Relaxed structures from a DFT study of the aqueous cleavage of the Zn-O bond of Zn(OH)(H2O)2-OZn(OH)(H2O)2 (a cluster model of an oxide of In, Ga, Zn or Sn, such as IGZO or ITO) by H2PO4⁻; 3 further explicit waters

They can include metastable forms and fragments. Learned potentials proposed many of the starting structures.

The reactants' complex (18 H, 14 O, 1 P and 2 Zn atoms, charge -1, singlet), relaxed in B3LYP-D4 in a continuum of water:
35
pbc="F F F"
O -2.837 -0.913 0.535
Zn -1.178 -0.973 -0.468
O -0.739 0.806 -1.344
O -0.781 -2.273 -2
O 0.21 -1.362 0.853
Zn -0.054 -0.303 2.492
O -0.503 1.634 1.968
O -1.905 -1.038 2.946
O 1.564 0 3.482
O 3.045 1.246 1.661
P 2.595 1.155 0.105
O 2.47 -0.342 -0.233
O 1.219 1.854 0.003
O 3.675 1.869 -0.672
O 1.704 -1.445 -2.475
O -3.059 1.687 1.058
O 0.278 0.432 -3.84
H -3.563 -1.462 0.209
H -0.434 0.714 -2.282
H 0.044 1.223 -0.851
H 0.168 -2.076 -2.254
H -1.309 -2.127 -2.801
H 0.142 1.818 1.217
H -2.399 -1.053 2.051
H -2.429 -0.48 3.542
H 1.999 -0.834 3.712
H 0.92 -0.231 -3.488
H 1.076 -1.073 0.471
H 2.039 -0.997 -1.631
H 2.419 -2.014 -2.793
H -3.154 2.182 0.231
H -1.42 1.722 1.594
H -3.094 0.724 0.794
H 2.474 0.743 2.327
H 0.817 1.187 -4.122

The products' complex (18 H, 14 O, 1 P and 2 Zn atoms, charge -1, singlet), relaxed in B3LYP-D4 in a continuum of water:
35
pbc="F F F"
O 0.801 2.316 -0.216
Zn 1.144 1.711 -2.126
O 2.54 0.253 -1.767
O 1.608 3.048 -3.399
O -0.432 0.603 -2.698
Zn -2.035 -0.098 0.27
O -3.165 0.041 1.962
O -2.585 0.844 -1.304
O -1.943 -2.153 0.016
O -0.218 0.23 0.918
P 0.832 -0.911 1.236
O 0.04 -2.103 1.822
O 1.873 -0.346 2.199
O 1.493 -1.353 -0.097
O 3.005 1.907 1.304
O -0.141 -2.019 -2.033
O -1.805 -1.476 3.61
H 1.658 2.354 0.287
H 2.17 -0.382 -1.045
H 3.369 0.612 -1.417
H 3.141 2.492 2.064
H 2.188 3.711 -2.998
H -4.086 -0.252 1.869
H -2.82 1.761 -1.1
H -1.295 0.78 -2.175
H -1.256 -2.354 0.719
H -2.247 -2.301 3.862
H -1.453 -2.294 -0.831
H 2.61 1.066 1.682
H -0.277 -0.369 -2.577
H 0.231 -2.71 -2.6
H -2.74 -0.555 2.658
H 0.535 -1.846 -1.304
H 0.336 1.539 0.238
H -1.076 -1.747 2.971

An intermediate (18 H, 14 O, 1 P and 2 Zn atoms, charge -1, singlet), relaxed in B3LYP-D4 in a continuum of water:
35
pbc="F F F"
O -2.953 -0.564 -0.204
Zn -1.409 -0.907 -1.374
O -0.929 1.009 -2.021
O -1.346 -1.954 -2.989
O 0.076 -1.274 -0.064
Zn 0.221 0.035 1.469
O -0.365 1.984 1.048
O -1.754 -0.487 2.096
O 0.886 -0.477 3.359
O 2.141 0.633 0.945
P 2.43 0.956 -0.546
O 2.223 -0.461 -1.319
O 1.345 1.917 -1.059
O 3.843 1.396 -0.807
O 1.08 -1.134 -3.905
O -2.782 2.047 -0.177
O 3.525 -0.489 2.887
H -3.738 -1.101 -0.379
H -1.571 1.615 -1.599
H -0.027 1.325 -1.7
H 1.525 -0.824 -3.093
H -1.339 -2.901 -2.791
H 0.231 2.183 0.278
H -2.322 -0.553 1.256
H -2.174 0.185 2.654
H 0.488 -1.278 3.735
H 1.873 -0.612 3.359
H 1.428 -0.926 -0.91
H 0.196 -1.466 -3.587
H 0.04 -2.19 0.249
H -3.573 2.58 -0.013
H -1.287 2.068 0.696
H -3.056 1.08 -0.158
H 3.176 -0.072 2.05
H 3.898 -1.341 2.615

An intermediate (18 H, 14 O, 1 P and 2 Zn atoms, charge -1, singlet), relaxed in B3LYP-D4 in a continuum of water:
35
pbc="F F F"
O 3.126 0.735 0.95
Zn 2.684 0.984 -1.052
O 1.452 2.645 -0.954
O 4.324 1.301 -1.972
O 1.372 -0.426 -1.411
Zn -0.573 -0.195 -0.863
O -1.034 -2.29 -1.227
O -0.839 0.719 -2.814
O -2.732 -0.036 -0.814
O -0.239 -0.645 1.271
P -0.277 0.867 1.691
O -1.451 1.139 2.631
O 1.062 1.293 2.311
O -0.491 1.586 0.304
O 2.097 -1.988 1.14
O -3.616 -0.051 1.717
O -2.032 -2.578 1.318
H 3.882 1.246 1.276
H 1.855 3.385 -0.475
H 0.655 2.326 -0.395
H 2.727 -1.246 1.133
H 4.204 1.205 -2.928
H -1.472 -2.57 -0.383
H -1.722 0.622 -3.203
H -0.221 0.373 -3.477
H -3.112 -0.046 0.11
H -1.366 -1.844 1.444
H -3.158 -0.775 -1.274
H 1.222 -1.523 1.228
H 1.682 -1.21 -0.929
H -4.38 0.523 1.874
H -0.228 -2.827 -1.289
H -2.825 0.427 2.123
H 2.304 0.988 1.534
H -2.881 -2.113 1.406
